Relaxed structures: Fd-3m Gd2Sn2O7(110) on F-43m InP(110)

1 cell of Gd2Sn2O7(110) on 3 of InP(110), with [1-10] along [1-1-2]; the film is strained by −2.2% and −2.2% in the plane and +1.8% along its normal. The learned potential PET-MAD placed the film on the substrate, for up to three pairs of terminations. DFT then relaxed up to 6 Å on each side of the interface, with the rest of the substrate held and the rest of the film rigid, and the same atoms of each slab alone.

The interface (20 Gd, 33 In, 70 O, 33 P and 20 Sn atoms), relaxed in r2SCAN+rVV10:
176
Lattice="4.162 5.886 0 -8.3241 5.886 0 0 0 56" pbc="T T F"
P -2.083 4.235 7.055
P 2.079 4.235 7.055
P -2.083 10.121 7.055
In -4.165 5.468 7.716
In -0.003 5.468 7.716
In -4.165 11.354 7.716
In -2.078 2.93 9.276
In -6.24 8.816 9.276
In -2.078 8.816 9.276
P 0.002 1.466 9.376
P -4.16 7.352 9.376
P 0.002 7.352 9.376
P -2.08 4.383 11.409
P 2.082 4.383 11.409
P -2.08 10.269 11.409
In -4.16 5.865 11.469
In 0.002 5.865 11.469
In -4.16 11.752 11.469
P 0 1.472 13.516
In -2.081 2.943 13.516
In 2.081 2.943 13.516
P -4.162 7.357 13.516
P 0 7.357 13.516
In -2.081 8.829 13.516
In 0 0 15.597
P -6.243 4.414 15.597
P -2.081 4.415 15.597
P 2.081 4.415 15.597
In -4.162 5.886 15.597
In 0 5.886 15.597
P 0 1.472 17.678
In -2.081 2.943 17.678
In 2.081 2.943 17.678
P -4.162 7.357 17.678
P 0 7.357 17.678
In -2.081 8.829 17.678
In 0 0 19.759
P -6.243 4.414 19.759
P -2.081 4.415 19.759
P 2.081 4.415 19.759
In -4.162 5.886 19.759
In 0 5.886 19.759
P 0 1.472 21.84
In -2.081 2.943 21.84
In 2.081 2.943 21.84
P -4.162 7.357 21.84
P 0 7.357 21.84
In -2.081 8.829 21.84
P -2.047 4.457 23.836
In -4.155 5.882 23.912
In 0.03 5.894 23.88
In -4.189 11.726 23.915
P 2.054 4.338 24.014
P -2.087 10.295 23.955
P 0.002 7.586 25.784
In -1.989 2.99 25.888
P -4.126 7.364 26.008
P -0.085 1.308 26.08
In -6.317 8.61 26.055
In -2.13 8.98 26.179
In 0.213 5.893 27.558
P -1.939 4.565 27.824
In -4.215 5.559 27.776
P 2.065 4.207 28.145
In -4.142 11.641 28.247
P -2.059 10.154 28.482
O 1.529 3.756 29.626
O -0.583 1.107 29.863
Gd -0.84 3.402 30.119
Sn 1.147 6.588 30.147
O -2.935 2.659 30.666
O -0.682 5.694 30.734
O -3.389 5.292 31.336
O 1.864 5.98 31.947
O -1.6 8.422 31.902
Sn -4.077 3.576 32.023
Sn -1.963 6.469 32.039
O -5.959 7.105 31.988
Gd 0.163 0.597 32.074
O -0.009 2.932 32.079
Gd 2.239 3.483 32.082
O -4.083 10.195 32.069
O -3.058 2.693 33.551
O -4.969 4.463 33.609
O -0.829 5.85 33.611
O -3.133 7.046 33.602
Sn -5.097 6.499 33.752
Sn 1.143 6.504 33.831
Gd -3.021 9.444 33.818
Gd -0.794 3.464 34.059
O -1.073 1.079 34.181
O 1.366 4.516 34.185
O -6.998 5.973 34.207
O -5.243 8.476 34.187
O -4.381 5.998 35.717
O 0.452 7.008 35.708
Sn 0.135 0.571 35.765
O 0.45 2.58 35.773
Sn 2.238 3.545 35.767
Gd -4.068 3.582 35.759
O -1.947 4.269 35.799
Gd -2.002 6.501 35.756
O -1.985 8.713 35.76
O -4.319 10.364 35.769
O -1.057 1.111 37.342
O 1.325 4.488 37.342
O -7.011 5.976 37.341
O -5.231 8.482 37.342
Gd -0.914 3.542 37.626
Sn -5.074 6.486 37.628
Sn 1.168 6.485 37.626
Gd -2.992 9.429 37.629
O -3.15 2.596 37.912
O -4.916 4.49 37.914
O -0.769 5.975 37.912
O -3.137 6.997 37.913
Gd 0.126 0.599 39.505
O 0.108 2.821 39.505
Sn -4.034 3.542 39.505
Gd 2.207 3.542 39.504
O -2.245 4.488 39.506
O 1.896 5.98 39.504
Sn -1.953 6.486 39.504
O -5.804 6.992 39.504
O -1.663 8.486 39.503
O -4.016 10.151 39.504
O -3.15 2.596 41.096
O -4.918 4.488 41.096
O -0.768 5.976 41.095
O -3.138 6.997 41.096
Gd -0.911 3.543 41.383
Sn -5.075 6.485 41.38
Sn 1.169 6.486 41.382
Gd -2.995 9.428 41.38
O -1.056 1.111 41.668
O 1.327 4.49 41.668
O -7.012 5.975 41.666
O -5.231 8.482 41.666
Sn 0.128 0.6 43.258
O 0.418 2.6 43.257
Gd -4.036 3.542 43.258
Sn 2.209 3.542 43.259
O -1.935 4.265 43.258
O -4.347 5.979 43.258
Gd -1.955 6.485 43.259
O 0.439 6.992 43.258
O -1.973 8.707 43.259
O -4.326 10.374 43.26
O -1.067 1.133 44.8
O 1.308 4.49 44.799
O -6.99 5.959 44.801
O -5.216 8.469 44.8
Gd -0.821 3.477 44.974
Sn 1.164 6.487 45.099
Gd -3.039 9.463 45.198
Sn -5.104 6.508 45.26
O -3.099 2.639 45.417
O -0.789 5.903 45.422
O -4.919 4.492 45.511
O -3.143 7.008 45.515
O -0.055 2.935 46.916
O 1.9 5.967 46.885
O -4.132 10.234 46.87
Gd 0.142 0.607 46.973
Sn -4.039 3.435 47.021
Gd 2.205 3.53 46.969
Sn -1.853 6.53 47.023
O -5.993 7.136 47.033
O -1.691 8.511 47.123
O -2.626 4.756 47.498
O -3.156 2.503 48.587
O -0.681 6.005 48.589
Gd -0.922 3.553 48.726
Sn 1.359 6.353 48.757
O -0.917 1.209 49.025
O 1.286 4.328 49.022

The strained slab of Fd-3m Gd2Sn2O7(110) alone (20 Gd, 70 O and 20 Sn atoms), relaxed in r2SCAN+rVV10:
110
Lattice="4.162 5.886 0 -8.3241 5.886 0 0 0 33.6" pbc="T T F"
O -0.959 1.22 7.234
O 1.261 4.36 7.234
Gd -0.991 3.598 7.496
Sn 1.322 6.376 7.515
O -3.192 2.519 7.691
O -0.708 6.032 7.69
O -2.696 4.803 8.704
O -6.02 7.154 9.229
O -1.681 8.5 9.184
Gd 0.095 0.639 9.277
O -0.121 2.982 9.334
Sn -4.043 3.448 9.262
Gd 2.159 3.56 9.277
Sn -1.867 6.525 9.262
O -4.147 10.243 9.335
O 1.844 6.007 9.395
O -4.932 4.517 10.743
O -3.172 7.007 10.742
O -3.104 2.656 10.856
O -0.808 5.903 10.856
Sn -5.137 6.529 10.99
Gd -3.047 9.466 11.033
Sn 1.147 6.5 11.21
Gd -0.821 3.478 11.349
O -1.075 1.121 11.504
O 1.316 4.503 11.506
O -7.008 5.958 11.472
O -5.223 8.483 11.473
Sn 0.14 0.575 13.044
Sn 2.236 3.538 13.046
Gd -4.09 3.606 13.02
O -4.392 6.002 12.97
Gd -2.031 6.517 13.023
O 0.409 7.023 13.026
O -2.006 8.73 12.996
O 0.446 2.582 13.069
O -1.966 4.287 13.075
O -4.332 10.374 13.058
O -1.062 1.114 14.621
O 1.319 4.491 14.621
O -7.017 5.979 14.62
O -5.236 8.486 14.621
Gd -0.919 3.546 14.906
Sn -5.08 6.489 14.908
Sn 1.162 6.489 14.905
Gd -2.998 9.432 14.909
O -3.156 2.6 15.192
O -4.922 4.493 15.194
O -0.775 5.978 15.191
O -3.143 7.001 15.193
Gd 0.12 0.603 16.784
O 0.102 2.825 16.784
Sn -4.039 3.545 16.784
Gd 2.201 3.545 16.783
O -2.251 4.491 16.785
O 1.89 5.983 16.784
Sn -1.959 6.489 16.784
O -5.809 6.995 16.783
O -1.668 8.489 16.783
O -4.021 10.154 16.783
O -3.155 2.6 18.375
O -4.924 4.491 18.375
O -0.774 5.979 18.374
O -3.143 7 18.375
Gd -0.917 3.546 18.663
Sn -5.081 6.489 18.659
Sn 1.163 6.489 18.662
Gd -3 9.432 18.66
O -1.062 1.115 18.947
O 1.321 4.493 18.948
O -7.018 5.978 18.946
O -5.237 8.486 18.946
Sn 0.122 0.603 20.538
O 0.413 2.603 20.537
Gd -4.042 3.545 20.538
Sn 2.204 3.545 20.538
O -1.94 4.268 20.537
O -4.353 5.983 20.538
Gd -1.961 6.489 20.538
O 0.433 6.995 20.537
O -1.979 8.711 20.538
O -4.332 10.377 20.539
O -1.073 1.137 22.079
O 1.302 4.493 22.079
O -6.996 5.963 22.08
O -5.222 8.472 22.079
Gd -0.827 3.48 22.254
Sn 1.158 6.491 22.378
Sn -5.11 6.511 22.539
Gd -3.045 9.466 22.478
O -3.105 2.642 22.696
O -0.795 5.907 22.701
O -4.925 4.496 22.791
O -3.149 7.011 22.794
O -4.138 10.237 24.149
O -0.061 2.938 24.196
Gd 2.2 3.533 24.249
O 1.895 5.97 24.165
Gd 0.136 0.611 24.253
Sn -4.045 3.439 24.3
Sn -1.859 6.534 24.303
O -5.998 7.139 24.313
O -1.696 8.514 24.402
O -2.632 4.759 24.777
O -3.162 2.506 25.867
O -0.687 6.008 25.868
Gd -0.927 3.556 26.006
Sn 1.353 6.356 26.036
O -0.923 1.212 26.304
O 1.281 4.331 26.302
